Relaxed surfaces of Zn13Te14K2 (P-4m2)

Miller indices refer to the conventional cell with roughly a = 4.4 Å, c = 44.0 Å. A slab's termination, or an adsorbate's site, needn't be the most stable one. Unless it was free, the lattice is the bulk crystal's, which may come from another functional.

A (001) slab (2 K, 14 Te and 13 Zn atoms), relaxed in r2SCAN+rVV10:
29
Lattice="4.3584 0 0 0 4.3584 0 0 0 56.9828" pbc="T T F"
K 0 2.179 7.838
Te 2.179 0 9.018
Zn 0 0 10.578
Te 0 2.179 12.065
Zn 2.179 2.179 13.555
Te 2.179 0 15.05
Zn 0 0 16.543
Te 0 2.179 18.036
Zn 2.179 2.179 19.529
Te 2.179 0 21.023
Zn 0 0 22.516
Te 0 2.179 24.01
Zn 2.179 2.179 25.504
Te 2.179 0 26.998
Zn 0 0 28.491
Te 0 2.179 29.985
Zn 2.179 2.179 31.479
Te 2.179 0 32.973
Zn 0 0 34.466
Te 0 2.179 35.96
Zn 2.179 2.179 37.454
Te 2.179 0 38.947
Zn 0 0 40.44
Te 0 2.179 41.933
Zn 2.179 2.179 43.428
Te 2.179 0 44.918
Zn 0 0 46.405
Te 0 2.179 47.964
K 2.179 0 49.145

A (1 1 14) slab (10 K, 70 Te and 65 Zn atoms), relaxed in r2SCAN+rVV10 with the first 43 atoms held:
145
Lattice="6.1637 0 0 0 61.5419 0 0 0 25.571" pbc="T T F"
Te 4.623 29.225 10.936
Te 4.623 24.93 11.035
Zn 0 27.077 10.985
Te 4.623 20.637 11.136
Zn 0 22.782 11.084
Te 4.623 16.305 11.198
Zn 0 18.494 11.19
Te 1.541 4.174 12.237
Zn 3.082 6.317 12.184
Te 1.541 8.507 12.175
Zn 3.082 2.029 12.29
Te 1.541 61.423 12.339
Te 1.541 57.128 12.438
Zn 3.082 59.276 12.388
K 4.623 13.283 12.55
Te 1.541 52.833 12.537
Zn 3.082 54.981 12.488
Te 1.541 48.538 12.637
Zn 3.082 50.686 12.587
Te 1.541 44.244 12.736
Zn 3.082 46.391 12.686
Te 1.541 39.949 12.835
Zn 3.082 42.096 12.786
Te 1.541 35.654 12.934
Zn 3.082 37.801 12.885
K 4.623 9.367 13.021
Te 1.541 31.359 13.034
Zn 3.082 33.506 12.984
Te 1.541 27.064 13.133
Zn 3.082 29.212 13.083
Te 1.541 22.769 13.232
Zn 3.082 24.917 13.183
Te 1.541 18.477 13.334
Zn 3.082 20.621 13.281
Te 1.541 14.144 13.396
Zn 3.082 16.333 13.387
Te 4.623 2.013 14.435
Zn 0 4.157 14.381
Te 4.623 6.346 14.373
Te 4.623 59.262 14.536
Zn 0 61.411 14.487
Te 4.623 54.967 14.635
Zn 0 57.115 14.586
K 5.692 11.679 6.611
Te 2.48 12.959 7.462
Te 1.516 8.427 7.659
Te 1.424 4.105 7.792
Te 1.422 61.34 7.889
K 4.371 17.58 7.997
Te 1.422 57.04 7.987
Te 1.419 52.744 8.088
Zn 2.892 10.547 8.166
Te 1.418 48.449 8.183
Te 1.419 44.16 8.282
Zn 2.693 6.248 8.445
Te 1.418 39.874 8.38
Te 1.416 35.596 8.477
Zn 2.642 1.967 8.563
Te 1.397 31.334 8.567
Te 1.345 27.066 8.703
Zn 2.642 59.207 8.66
Te 1.34 22.831 8.8
Zn 2.643 54.908 8.76
Te 1.291 18.612 8.855
Zn 2.642 50.612 8.854
Zn 2.644 46.321 8.953
Zn 2.646 42.033 9.052
Zn 2.646 37.751 9.151
Zn 2.603 29.204 9.338
Zn 2.645 33.474 9.25
Zn 2.589 24.962 9.46
Zn 2.542 20.722 9.579
Zn 0.111 8.496 9.941
Te 4.846 10.707 9.9
Zn 0.042 4.158 10.041
K 1.545 15.384 10.02
Te 4.691 6.331 10.056
Zn 0.044 61.388 10.127
Te 4.659 1.997 10.168
Zn 0.048 57.085 10.225
Zn 0.045 52.787 10.327
Te 4.658 59.236 10.27
Zn 0.046 48.494 10.423
Te 4.658 54.939 10.37
Zn 0.048 44.203 10.522
Te 4.655 50.643 10.465
Zn 0.049 39.915 10.62
Te 4.657 46.351 10.565
Zn 0.049 35.63 10.72
Te 4.657 42.061 10.665
K 1.687 11.741 10.797
Zn 0.045 31.347 10.819
Te 4.657 37.774 10.764
Te 4.654 33.492 10.864
Te 4.654 50.7 14.707
K 1.687 10.909 14.774
Te 4.657 46.418 14.807
Zn 0.045 52.845 14.752
Te 4.657 42.131 14.906
Zn 0.049 48.563 14.851
Te 4.657 37.842 15.006
Zn 0.048 39.989 15.049
Zn 0.049 44.277 14.951
Te 4.655 33.55 15.106
Zn 0.046 35.698 15.148
Te 4.658 29.253 15.201
Zn 0.045 31.406 15.244
Te 4.658 24.957 15.301
Zn 0.048 27.107 15.346
Te 4.659 20.654 15.403
Zn 0.044 22.804 15.444
Te 4.691 16.32 15.515
Zn 0.042 18.493 15.53
K 1.545 7.267 15.551
Zn 0.111 14.155 15.63
Te 4.846 11.944 15.671
Zn 2.542 1.928 15.992
Zn 2.589 59.23 16.111
Zn 2.603 54.989 16.233
Zn 2.645 50.718 16.321
Zn 2.646 46.442 16.42
Zn 2.646 42.159 16.519
Zn 2.644 37.871 16.618
Te 1.291 4.038 16.716
Zn 2.642 33.58 16.717
Zn 2.643 29.284 16.811
Te 1.34 61.362 16.771
Zn 2.642 24.985 16.911
Te 1.345 57.126 16.868
Zn 2.642 20.683 17.008
Te 1.397 52.859 17.004
Zn 2.693 16.403 17.126
Te 1.416 48.597 17.094
Te 1.418 44.318 17.191
Te 1.419 40.033 17.289
Zn 2.892 12.103 17.405
Te 1.418 35.743 17.388
Te 1.419 31.448 17.483
K 4.371 5.071 17.574
Te 1.422 27.153 17.584
Te 1.422 22.853 17.682
Te 1.424 18.545 17.779
Te 1.516 14.224 17.912
Te 2.48 9.691 18.109
K 5.692 10.972 18.96

A (100) slab (6 K, 42 Te and 39 Zn atoms), relaxed in r2SCAN+rVV10 with the first 29 atoms held:
87
Lattice="4.3584 0 0 0 43.8843 0 0 0 26.456" pbc="T T F"
Zn 2.179 2.993 12.138
Te 0 4.489 12.138
Zn 2.179 8.979 12.138
Te 0 10.475 12.138
Zn 2.179 14.966 12.138
Te 0 16.458 12.138
K 0 20.711 12.138
Te 0 24.38 12.138
Zn 2.179 28.918 12.138
Te 0 30.416 12.138
Zn 2.179 34.905 12.138
Te 0 36.402 12.138
Zn 2.179 40.891 12.138
Te 0 42.388 12.138
Zn 0 0 14.318
Te 2.179 1.496 14.318
Zn 0 5.986 14.318
Te 2.179 7.482 14.318
Zn 0 11.972 14.318
Te 2.179 13.468 14.318
Zn 0 17.949 14.318
Te 2.179 19.504 14.318
K 2.179 23.173 14.318
Zn 0 25.935 14.318
Te 2.179 27.426 14.318
Zn 0 31.913 14.318
Te 2.179 33.409 14.318
Zn 0 37.898 14.318
Te 2.179 39.395 14.318
K 0 20.822 7.241
Te 0 4.611 7.63
Te 0 10.596 7.628
Te 0 16.541 7.599
Te 0 30.5 7.642
Te 0 36.513 7.634
Te 0 42.507 7.631
Te 0 24.24 7.668
Zn 2.179 9.408 8.35
Zn 2.179 15.374 8.323
Zn 2.179 3.423 8.351
Zn 2.179 29.29 8.385
Zn 2.179 35.321 8.36
Zn 2.179 41.318 8.353
Te 2.179 19.539 9.707
Zn 0 25.779 9.693
Zn 0 5.926 9.901
Zn 0 11.913 9.9
Zn 0 17.972 9.85
K 2.179 23.136 9.881
Zn 0 31.834 9.873
Zn 0 37.834 9.895
Zn 0 43.823 9.9
Te 2.179 1.451 10.011
Te 2.179 7.437 10.011
Te 2.179 13.424 10.009
Te 2.179 27.325 10.035
Te 2.179 33.354 10.023
Te 2.179 39.348 10.013
Te 0 4.445 16.446
Te 0 10.431 16.446
Te 0 42.344 16.447
Te 0 16.477 16.539
Zn 2.179 28.883 16.509
Te 0 30.386 16.48
Zn 2.179 34.853 16.542
Te 0 36.363 16.45
Zn 2.179 2.934 16.554
Zn 2.179 8.921 16.555
Zn 2.179 14.936 16.559
Te 0 24.226 16.629
Zn 2.179 40.833 16.552
K 0 20.671 16.698
Zn 0 26.4 17.963
Zn 0 0.432 18.106
Zn 0 6.417 18.105
Zn 0 12.406 18.105
Zn 0 32.373 18.126
Zn 0 38.336 18.109
Zn 0 18.154 18.563
Te 2.179 1.62 18.827
Te 2.179 7.604 18.826
Te 2.179 13.591 18.824
Te 2.179 27.516 18.824
Te 2.179 33.558 18.836
Te 2.179 39.523 18.829
Te 2.179 19.411 19.245
K 2.179 23.535 19.165

A (1 1 13) slab (10 K, 70 Te and 65 Zn atoms), relaxed in r2SCAN+rVV10 with the first 57 atoms held:
145
Lattice="6.1637 0 0 3.0818 59.4219 0 0 0 27.9513" pbc="T T F"
Te 7.705 40.655 11.829
Zn 3.082 38.511 11.958
Te 7.705 36.367 12.087
Zn 3.082 34.222 12.216
Te 1.541 9.21 12.332
Te 7.705 32.078 12.345
Zn 3.082 7.022 12.421
K 4.623 13.997 12.529
Zn 3.082 29.934 12.474
Te 1.541 4.882 12.554
Te 1.541 27.79 12.603
Zn 3.082 2.741 12.686
Zn 3.082 25.646 12.732
Te 1.541 0.596 12.814
Te 1.541 23.502 12.861
Zn 6.164 57.874 12.943
Zn 3.082 21.357 12.989
K 4.623 10.101 13.146
Te 1.541 19.216 13.121
Te 4.623 55.73 13.072
Zn 6.164 53.586 13.201
Te 1.541 14.888 13.343
Zn 3.082 17.076 13.254
Te 4.623 51.442 13.33
Zn 6.164 49.297 13.46
Te 4.623 47.153 13.589
Zn 6.164 45.009 13.718
Te 4.623 42.865 13.847
Zn 6.164 40.721 13.976
Te 4.623 38.577 14.105
Zn 6.164 36.433 14.234
Te 4.623 34.289 14.363
Zn 6.164 32.145 14.492
Te 4.623 7.132 14.608
Te 4.623 30 14.621
Zn 6.164 4.944 14.697
Zn 6.164 27.856 14.75
Te 4.623 2.804 14.83
K 1.541 11.919 14.805
Te 4.623 25.712 14.879
Zn 6.164 0.663 14.962
Zn 6.164 23.568 15.008
Te 4.623 21.424 15.137
Te 7.705 57.94 15.09
Zn 3.082 55.796 15.219
Zn 6.164 19.279 15.265
Te 7.705 53.652 15.348
K 1.541 8.023 15.422
Te 4.623 17.138 15.397
Zn 6.164 14.998 15.53
Zn 3.082 51.508 15.477
Te 4.623 12.81 15.619
Te 7.705 49.364 15.606
Zn 3.082 47.22 15.736
Te 7.705 45.075 15.865
Zn 3.082 42.931 15.994
Te 7.705 40.787 16.123
K 5.569 12.325 6.635
Te 2.392 13.454 7.521
Te 1.5 8.924 7.82
Te 1.426 4.636 8.115
Zn 2.841 11.071 8.279
Te 1.42 0.342 8.37
Te 4.501 55.476 8.626
Zn 2.691 6.802 8.698
Te 4.501 51.191 8.882
Zn 2.643 2.532 8.965
Te 4.5 46.911 9.137
Zn 5.724 57.664 9.219
Te 4.485 42.644 9.383
Zn 5.725 53.377 9.476
K 1.391 16.264 9.6
Te 4.434 38.362 9.686
Zn 5.726 49.095 9.732
Te 4.435 34.085 9.945
Te 4.83 11.31 9.975
Zn 5.726 44.815 9.986
Zn 6.27 9.119 10.09
Te 4.434 29.812 10.202
Zn 5.683 40.533 10.232
Te 4.69 6.95 10.308
Zn 6.206 4.781 10.353
Te 4.432 25.547 10.456
Zn 5.668 36.264 10.506
Zn 0.045 0.477 10.606
Te 4.659 2.627 10.569
Te 4.428 21.301 10.71
K 1.667 12.454 10.826
Zn 5.668 31.989 10.763
Te 7.738 57.754 10.828
Zn 3.13 55.605 10.863
Te 4.432 17.037 10.957
Zn 5.669 27.72 11.021
Zn 3.132 51.319 11.12
Te 7.738 53.466 11.086
Zn 5.669 23.465 11.285
Te 7.738 49.183 11.344
Zn 3.133 47.038 11.377
Zn 5.61 19.208 11.575
Zn 3.135 42.765 11.631
Te 7.735 44.906 11.602
Te 7.735 36.536 16.35
Zn 3.135 38.677 16.32
Zn 2.528 2.813 16.376
Te 7.738 32.259 16.607
Zn 3.133 34.404 16.574
Zn 5.669 57.977 16.666
Zn 3.132 30.123 16.831
Te 1.574 27.976 16.865
Zn 5.669 53.722 16.93
Te 1.35 4.984 16.995
K 4.748 9.566 17.125
Te 1.575 23.687 17.123
Zn 3.13 25.837 17.088
Te 1.346 0.719 17.241
Zn 5.668 49.453 17.188
Zn 3.127 21.544 17.345
Te 1.577 19.393 17.382
Zn 5.668 45.178 17.446
Te 4.432 55.895 17.495
Te 1.608 15.07 17.644
Zn 3.124 17.239 17.598
Zn 5.683 40.909 17.72
Te 4.434 51.63 17.75
Zn 3.188 12.901 17.861
Te 1.748 10.71 17.976
Zn 5.726 36.627 17.965
Te 4.435 47.357 18.006
Zn 5.726 32.347 18.219
Te 4.434 43.08 18.265
K 4.473 5.756 18.351
Zn 5.725 28.065 18.476
Te 4.485 38.798 18.569
Zn 5.724 23.778 18.732
Te 4.5 34.53 18.814
Zn 5.725 19.488 18.986
Te 4.501 30.25 19.07
Zn 5.773 15.218 19.253
Te 4.501 25.966 19.325
Te 4.502 21.678 19.581
Zn 5.923 10.949 19.673
Te 4.508 17.384 19.836
Te 4.582 13.096 20.131
Te 5.474 8.566 20.43
K 2.487 9.695 21.316

A (101) slab (6 K, 42 Te and 39 Zn atoms), relaxed in r2SCAN+rVV10 with the first 31 atoms held:
87
Lattice="4.3584 0 0 0 44.1002 0 0 0 28.397" pbc="T T F"
K 2.179 22.629 11.943
Zn 2.179 2.332 12.117
Zn 0 25.378 12.216
Te 0 3.821 12.265
Te 2.179 26.861 12.363
Zn 2.179 8.289 12.709
Zn 0 31.326 12.807
Te 0 9.778 12.857
Te 2.179 32.815 12.955
Zn 2.179 14.247 13.3
Te 0 15.732 13.448
Zn 0 37.282 13.398
Te 2.179 38.771 13.546
K 0 19.964 13.868
Zn 0 43.239 13.99
Te 2.179 0.628 14.138
Te 0 23.614 14.231
Zn 0 5.095 14.581
Te 2.179 6.584 14.729
Zn 2.179 28.131 14.679
Te 0 29.621 14.827
Zn 0 11.052 15.173
Te 2.179 12.541 15.321
Zn 2.179 34.088 15.271
Te 0 35.578 15.419
Zn 0 17 15.764
Te 2.179 18.547 15.917
Zn 2.179 40.045 15.863
Te 0 41.534 16.01
K 2.179 22.198 16.28
Zn 2.179 1.901 16.454
Te 0 4.475 7.778
Te 2.179 27.381 7.924
Zn 2.179 3.257 8.346
Te 0 10.364 8.376
Te 2.179 33.376 8.472
Zn 0 26.11 8.59
Te 0 16.293 8.947
Zn 2.179 9.116 8.969
K 0 20.471 9.008
Te 2.179 39.304 9.021
Zn 0 32.113 9.08
Zn 2.179 15.046 9.548
Zn 0 38.031 9.637
Te 2.179 1.044 9.703
Te 0 23.927 9.892
Zn 0 5.504 10.228
Zn 0 43.863 10.241
Zn 2.179 28.497 10.274
Te 2.179 6.987 10.426
Te 0 30.002 10.544
Zn 0 11.433 10.784
Zn 2.179 34.441 10.863
Te 2.179 12.934 11.018
Te 0 35.948 11.128
Zn 0 17.459 11.347
Te 2.179 19.067 11.323
Zn 2.179 40.312 11.427
Te 0 41.844 11.725
Te 0 3.391 16.509
Zn 0 24.822 16.647
Te 2.179 26.354 16.665
Zn 2.179 7.785 17.114
Te 0 9.303 17.126
Zn 0 30.837 17.185
Te 2.179 32.349 17.237
Zn 2.179 13.779 17.703
Te 0 15.301 17.804
Zn 0 36.826 17.783
Te 2.179 38.322 17.828
Zn 0 43.03 18.314
Zn 0 5.148 18.387
K 0 19.563 18.407
Te 2.179 0.389 18.519
Zn 2.179 28.179 18.474
Te 0 23.05 18.638
Zn 0 11.101 18.977
Zn 2.179 34.164 19.073
Te 2.179 6.26 19.232
Te 0 29.297 19.317
Zn 2.179 40.245 19.592
Te 2.179 12.207 19.811
Te 0 35.27 19.903
Zn 0 16.798 19.962
Te 0 41.337 20.382
Te 2.179 17.938 20.783
K 2.179 22.28 20.932

A (1 1 15) slab (10 K, 70 Te and 65 Zn atoms), relaxed in r2SCAN+rVV10 with the first 51 atoms held:
145
Lattice="6.1637 0 0 3.0818 63.7404 0 0 0 26.5056" pbc="T T F"
Zn 3.082 49.981 11.229
Te 7.705 52.129 11.253
Zn 3.082 54.276 11.277
Te 7.705 56.424 11.302
Zn 3.082 58.572 11.326
Te 4.623 1.273 11.398
Zn 6.164 3.417 11.418
Te 7.705 60.72 11.351
Zn 3.082 62.869 11.376
Te 4.623 5.606 11.485
K 1.541 10.366 12.024
K 1.541 6.437 12.36
Te 4.623 11.197 12.899
Zn 6.164 13.386 12.966
Te 4.623 15.53 12.986
Zn 6.164 17.675 13.008
Te 4.623 19.823 13.033
Zn 6.164 21.971 13.058
Te 4.623 24.119 13.082
Zn 6.164 26.267 13.106
Te 4.623 28.415 13.131
Zn 6.164 30.563 13.155
Te 4.623 32.711 13.18
Zn 6.164 34.858 13.204
Te 4.623 37.006 13.228
Zn 6.164 39.154 13.253
Te 4.623 41.302 13.277
Zn 6.164 43.45 13.302
Te 4.623 45.598 13.326
Zn 6.164 47.746 13.35
Te 4.623 49.893 13.375
Zn 6.164 52.041 13.399
Te 4.623 54.189 13.424
Zn 6.164 56.337 13.448
Zn 3.082 1.182 13.54
Te 4.623 58.485 13.473
Zn 6.164 60.634 13.498
Te 4.623 62.779 13.519
Te 1.541 3.37 13.607
K 4.623 8.131 14.145
K 4.623 4.201 14.482
Te 1.541 8.962 15.021
Zn 3.082 11.151 15.088
Te 1.541 13.295 15.108
Zn 3.082 15.44 15.13
Te 1.541 17.588 15.155
Zn 3.082 19.736 15.179
Te 1.541 21.884 15.204
Zn 3.082 24.032 15.228
Te 1.541 26.18 15.253
Zn 3.082 28.328 15.277
K 1.29 15.251 7.664
K 5.594 6.771 8.292
Te 4.37 15.734 8.583
Te 4.438 20.016 8.588
Te 4.493 24.25 8.625
Te 4.501 28.515 8.672
Te 4.5 32.796 8.726
Te 4.503 37.085 8.776
Te 4.505 41.379 8.827
Te 4.503 45.68 8.881
Te 4.455 49.978 8.967
Te 4.442 54.293 9.007
Te 1.387 3.49 9.1
Te 2.378 8.058 9.118
Te 4.442 58.599 9.055
Te 4.434 62.903 9.09
Zn 5.558 17.863 9.37
Zn 5.709 22.11 9.35
Zn 5.729 26.373 9.379
Zn 5.727 30.648 9.422
Zn 5.726 34.931 9.472
Zn 5.726 39.223 9.521
Zn 5.723 43.522 9.572
Zn 5.705 47.831 9.636
Zn 2.761 5.602 9.655
K 4.454 12.286 9.699
Zn 5.666 52.133 9.668
Zn 5.666 56.441 9.716
Zn 2.589 1.302 9.814
Zn 5.665 60.75 9.768
Te 1.384 13.455 10.67
Zn 3.08 19.87 10.848
Zn 3.023 15.463 10.867
Te 1.52 17.73 10.862
Te 1.564 22.042 10.945
Zn 3.132 24.179 10.872
Zn 3.135 28.467 10.916
Te 1.575 26.323 10.991
Te 1.574 30.607 11.034
Zn 3.129 32.755 10.967
Zn 3.129 37.048 11.015
Te 7.739 34.9 11.083
Te 7.74 39.195 11.132
Zn 3.127 41.345 11.064
Zn 3.123 45.649 11.115
Te 7.74 43.494 11.181
Te 7.732 47.799 11.234
Te 1.568 30.509 15.272
Te 7.74 34.814 15.324
Zn 3.123 32.659 15.391
Zn 3.127 36.963 15.442
Te 7.74 39.113 15.373
Te 7.739 43.408 15.422
Zn 3.129 41.26 15.491
Zn 3.129 45.553 15.538
Te 7.738 47.701 15.472
Te 7.739 51.986 15.514
Zn 3.135 49.842 15.59
Zn 3.132 54.129 15.634
Te 7.727 56.267 15.56
Te 7.683 60.579 15.644
Zn 9.186 62.845 15.638
Zn 3.08 58.438 15.657
Te 4.466 1.113 15.836
Zn 5.671 13.266 16.692
Zn 5.665 17.558 16.738
K 1.372 2.282 16.806
Zn 5.666 21.868 16.789
Zn 5.666 26.175 16.838
Zn 5.843 8.966 16.851
Zn 5.705 30.477 16.87
Zn 5.723 34.786 16.934
Zn 5.726 39.085 16.985
Zn 5.726 43.377 17.034
Zn 5.727 47.661 17.084
Zn 5.729 51.935 17.127
Zn 5.558 60.445 17.135
Zn 5.709 56.198 17.156
Te 5.46 6.51 17.388
Te 4.468 11.078 17.406
Te 4.434 15.405 17.415
Te 4.442 19.709 17.451
Te 4.442 24.015 17.498
Te 4.455 28.331 17.538
Te 4.503 32.628 17.625
Te 4.505 36.929 17.679
Te 4.503 41.224 17.73
Te 4.5 45.512 17.78
Te 4.501 49.793 17.834
Te 4.493 54.058 17.881
Te 4.438 58.292 17.918
Te 4.37 62.574 17.922
K 2.513 7.797 18.214
K 7.454 63.057 18.841

A (1 1 12) slab (10 K, 70 Te and 65 Zn atoms), relaxed in r2SCAN+rVV10 with the first 58 atoms held:
145
Lattice="6.1637 0 0 0 57.3892 0 0 0 28.5916" pbc="T T F"
Zn 0 4.88 12.065
Te 1.541 40.745 12.062
Te 4.623 2.743 12.279
Zn 3.082 38.607 12.276
Zn 0 0.605 12.493
Te 1.541 36.47 12.49
Zn 3.082 34.333 12.704
Te 4.623 55.857 12.707
Te 1.541 32.195 12.918
Zn 0 53.72 12.921
Te 1.541 17.894 12.956
K 4.623 22.685 12.964
Zn 3.082 15.711 13.133
Zn 3.082 30.057 13.131
Te 4.623 51.583 13.135
Te 1.541 27.923 13.348
Zn 0 49.445 13.349
Te 1.541 13.578 13.35
Zn 3.082 11.444 13.567
Zn 3.082 25.79 13.566
Te 4.623 47.308 13.563
K 4.623 18.817 13.734
Te 1.541 23.608 13.742
Te 1.541 9.306 13.78
Zn 0 45.171 13.777
Zn 3.082 7.169 13.994
Te 4.623 43.033 13.991
Te 1.541 5.031 14.208
Zn 0 40.896 14.205
Zn 3.082 2.894 14.422
Te 4.623 38.759 14.419
Te 1.541 0.757 14.636
Zn 0 36.621 14.633
Te 4.623 34.484 14.847
Zn 3.082 56.009 14.85
Zn 0 32.347 15.061
Te 1.541 53.871 15.064
Te 4.623 15.908 15.313
K 1.541 20.699 15.321
Te 4.623 30.209 15.275
Zn 3.082 51.734 15.278
Zn 0 13.725 15.489
Zn 0 28.071 15.488
Te 1.541 49.597 15.492
Te 4.623 11.592 15.707
Te 4.623 25.937 15.705
Zn 3.082 47.459 15.706
Zn 0 9.458 15.923
Zn 0 23.804 15.922
Te 1.541 45.322 15.92
Te 4.623 7.32 16.137
K 1.541 16.831 16.091
Te 4.623 21.622 16.098
Zn 3.082 43.185 16.134
Te 1.541 41.047 16.348
Zn 0 5.183 16.351
Te 4.623 3.045 16.565
Zn 3.082 38.91 16.562
K 5.559 20.901 7.131
Te 4.403 2.146 7.785
Te 2.39 22.018 7.985
Te 4.458 55.302 8.232
Te 1.495 17.508 8.44
Zn 6.108 3.623 8.722
Te 4.488 51.092 8.67
Zn 5.707 0.038 8.759
Zn 2.847 19.669 8.819
Te 1.405 13.276 8.895
Te 4.494 46.862 9.113
Zn 5.752 53.247 9.184
Te 1.34 9.077 9.254
Zn 2.698 15.453 9.406
Te 4.48 42.628 9.535
Zn 5.743 49.046 9.623
Zn 2.648 11.254 9.822
Te 1.739 4.74 10.001
K 1.399 24.917 9.98
Te 4.43 38.379 10.005
Zn 3.159 2.415 10.144
Zn 5.733 44.815 10.054
Zn 2.732 7.232 10.206
Te 1.547 0.361 10.342
Te 4.431 34.137 10.433
Te 4.829 19.934 10.513
Zn 5.686 40.568 10.472
Zn 3.17 55.549 10.535
Zn 0.121 17.769 10.716
Te 1.572 53.48 10.787
Te 4.427 29.909 10.854
Zn 5.671 36.334 10.914
Te 4.688 15.609 11.017
Zn 3.17 51.328 10.951
Zn 0.051 13.469 11.155
Te 1.577 49.23 11.229
K 1.663 21.122 11.324
Te 4.443 25.654 11.277
Zn 5.67 32.098 11.346
Te 4.647 11.316 11.435
Zn 3.147 47.094 11.367
Zn 0.068 9.214 11.588
Te 1.572 44.978 11.663
Te 4.677 7.056 11.84
Zn 5.607 27.862 11.809
Zn 3.139 42.85 11.787
Te 1.551 36.773 16.747
Zn 6.156 0.836 16.885
Te 4.628 56.126 16.938
Zn 3.133 34.672 17.053
Zn 5.652 49.778 17.077
Te 1.572 32.526 17.171
Zn 2.522 11.685 17.252
Zn 0.042 53.873 17.36
Zn 3.127 30.406 17.479
Zn 5.662 45.486 17.493
Te 4.422 51.944 17.512
Te 1.576 28.254 17.599
Zn 2.572 7.418 17.709
K 4.756 18.453 17.735
Te 1.344 13.873 17.781
Zn 3.123 26.118 17.901
Zn 5.664 41.216 17.921
Te 1.608 23.947 18.032
Te 4.438 47.671 17.957
Zn 2.564 3.157 18.134
Te 1.35 9.622 18.179
Zn 3.184 21.793 18.335
Zn 5.697 36.958 18.347
Te 4.436 43.406 18.392
Te 1.753 19.596 18.53
Te 1.344 5.391 18.603
Zn 2.553 56.203 18.551
Zn 5.722 32.685 18.777
Te 4.441 39.136 18.82
Te 1.394 1.124 19.06
K 4.469 14.707 19.18
Zn 5.724 28.414 19.199
Te 4.492 34.881 19.287
Te 1.423 54.192 19.463
Zn 5.772 24.161 19.633
Te 4.5 30.616 19.709
Te 4.506 26.34 20.132
Zn 5.936 19.911 20.223
Te 4.584 22.065 20.591
Te 5.487 17.561 21.084
K 2.512 18.78 21.939
